Relaxed surfaces of Cu (Fm-3m)

Miller indices refer to the conventional cell with roughly a = 3.5 Å. A slab's termination, or an adsorbate's site, needn't be the most stable one. Unless it was free, the lattice is the bulk crystal's, which may come from another functional.

A (111) slab with H added as an adsorbate (Cu16H), relaxed in RPBE with the first 8 atoms held:
17
Lattice="5.1934 0 0 -2.5967 4.4976 0 0 0 20.5006" pbc="T T F"
Cu 0 0 5.856
Cu 2.597 0 5.856
Cu -1.298 2.249 5.856
Cu 1.298 2.249 5.856
Cu 0 1.499 7.953
Cu 2.597 1.499 7.953
Cu -1.298 3.748 7.953
Cu 1.298 3.748 7.953
Cu 1.298 0.749 10.02
Cu 0 2.998 10.02
Cu 2.597 2.998 10.02
Cu 3.895 0.75 10.115
Cu 1.298 2.248 12.07
Cu -1.299 2.254 12.174
Cu -2.592 4.494 12.174
Cu -0.005 4.494 12.174
H -1.299 3.748 13.085

A (111) slab with H added as an adsorbate (Cu16H), relaxed in RPBE with the first 8 atoms held:
17
Lattice="5.1934 0 0 -2.5967 4.4976 0 0 0 20.5006" pbc="T T F"
Cu 0 0 5.856
Cu 2.597 0 5.856
Cu -1.298 2.249 5.856
Cu 1.298 2.249 5.856
Cu 0 1.499 7.953
Cu 2.597 1.499 7.953
Cu -1.298 3.748 7.953
Cu 1.298 3.748 7.953
Cu 1.298 0.75 9.996
Cu 3.895 0.745 10.065
Cu 0.004 3.001 10.065
Cu 2.593 3.001 10.065
Cu -1.298 2.249 12.123
Cu 0.006 0.003 12.173
Cu 2.591 0.003 12.173
Cu 1.298 2.242 12.173
H 1.298 0.75 13.095

A (111) slab with H added as an adsorbate (Cu16H), relaxed in RPBE with the first 8 atoms held:
17
Lattice="5.1934 0 0 -2.5967 4.4976 0 0 0 20.5006" pbc="T T F"
Cu 0 0 5.856
Cu 2.597 0 5.856
Cu -1.298 2.249 5.856
Cu 1.298 2.249 5.856
Cu 0 1.499 7.953
Cu 2.597 1.499 7.953
Cu -1.298 3.748 7.953
Cu 1.298 3.748 7.953
Cu 1.296 0.748 10.035
Cu 3.897 0.748 10.035
Cu 0 2.998 10.046
Cu 2.597 3.001 10.035
Cu 0 0 12.145
Cu 2.597 0 12.122
Cu -1.298 2.249 12.122
Cu 1.298 2.249 12.122
H 0 0 13.67

A (111) slab with Cl added as an adsorbate (ClCu16), relaxed in RPBE with the first 8 atoms held:
17
Lattice="5.1934 0 0 -2.5967 4.4976 0 0 0 20.5006" pbc="T T F"
Cu 0 0 5.856
Cu 2.597 0 5.856
Cu -1.298 2.249 5.856
Cu 1.298 2.249 5.856
Cu 0 1.499 7.953
Cu 2.597 1.499 7.953
Cu -1.298 3.748 7.953
Cu 1.298 3.748 7.953
Cu 1.298 0.75 10.03
Cu 3.895 0.739 10.055
Cu 0.01 3.004 10.055
Cu 2.587 3.004 10.055
Cu -1.298 2.249 12.06
Cu 1.298 2.264 12.152
Cu 0.013 4.49 12.152
Cu 2.584 4.49 12.152
Cl 1.298 0.75 14.055

A (111) slab with Cl added as an adsorbate (ClCu16), relaxed in RPBE with the first 8 atoms held:
17
Lattice="5.1934 0 0 -2.5967 4.4976 0 0 0 20.5006" pbc="T T F"
Cu 0 0 5.856
Cu 2.597 0 5.856
Cu -1.298 2.249 5.856
Cu 1.298 2.249 5.856
Cu 0 1.499 7.953
Cu 2.597 1.499 7.953
Cu -1.298 3.748 7.953
Cu 1.298 3.748 7.953
Cu 1.292 0.746 10.049
Cu 3.901 0.746 10.049
Cu 0 2.998 10.043
Cu 2.597 3.006 10.049
Cu -1.298 2.249 12.112
Cu 1.298 2.249 12.112
Cu 0 4.497 12.112
Cu 0 0 12.177
Cl 0 0 14.369
